Relaxed crystal structures

CaMgSn2O6 (R3), relaxed in r2SCAN:
{"group": "R3", "cell": {"a": 5.404, "c": 14.504}, "sites": [["Ca", "3a", 0, 0, 0.363], ["Mg", "3a", 0, 0, 0.6396], ["Sn", "3a", 0, 0, 0.1486], ["Sn", "3a", 0, 0, 0.8466], ["O", "9b", 0.3097, -0.0019, 0.2402], ["O", "9b", 0.6924, 0.9526, 0.7478]]}

Ca4CdO5 (I4/m), relaxed in r2SCAN:
{"group": "I4/m", "cell": {"a": 7.537, "c": 4.777}, "sites": [["Cd", "2a", 0, 0, 0], ["Ca", "8h", 0.2013, 0.3985, 0], ["O", "2b", 0, 0, 0.5], ["O", "8h", 0.3024, 0.1009, 0]]}

CaCdGe2O6 (R3), relaxed in r2SCAN:
{"group": "R3", "cell": {"a": 5.131, "c": 15.1}, "sites": [["Ca", "3a", 0, 0, 0.367], ["Cd", "3a", 0, 0, 0.6364], ["Ge", "3a", 0, 0, 0.1631], ["Ge", "3a", 0, 0, 0.8444], ["O", "9b", 0.3238, 0.0503, 0.2429], ["O", "9b", 0.6773, 0.9474, 0.7672]]}

CaZnSn2O6 (R3), relaxed in r2SCAN:
{"group": "R3", "cell": {"a": 5.41, "c": 14.63}, "sites": [["Ca", "3a", 0, 0, 0.363], ["Zn", "3a", 0, 0, 0.6343], ["Sn", "3a", 0, 0, 0.1507], ["Sn", "3a", 0, 0, 0.8462], ["O", "9b", 0.3114, 0.0022, 0.2424], ["O", "9b", 0.6906, 0.9562, 0.7517]]}

CaMgSn2O6 (R-3), relaxed in r2SCAN:
{"group": "R-3", "cell": {"a": 5.387, "c": 29.429}, "sites": [["Ca", "6c", 0, 0, 0.3184], ["Mg", "6c", 0, 0, 0.1789], ["Sn", "6c", 0, 0, 0.08], ["Sn", "6c", 0, 0, 0.4284], ["O", "18f", 0.6441, 0.7021, 0.0476], ["O", "18f", 0.6933, 0.9937, 0.1264]]}

CaMgSn2O6 (R3), relaxed in r2SCAN:
{"group": "R3", "cell": {"a": 5.423, "c": 14.127}, "sites": [["Ca", "3a", 0, 0, 0.28], ["Mg", "3a", 0, 0, 0.799], ["Sn", "3a", 0, 0, 0.0078], ["Sn", "3a", 0, 0, 0.5028], ["O", "9b", 0.0356, 0.3487, 0.077], ["O", "9b", 0.6404, 0.9218, 0.5721]]}
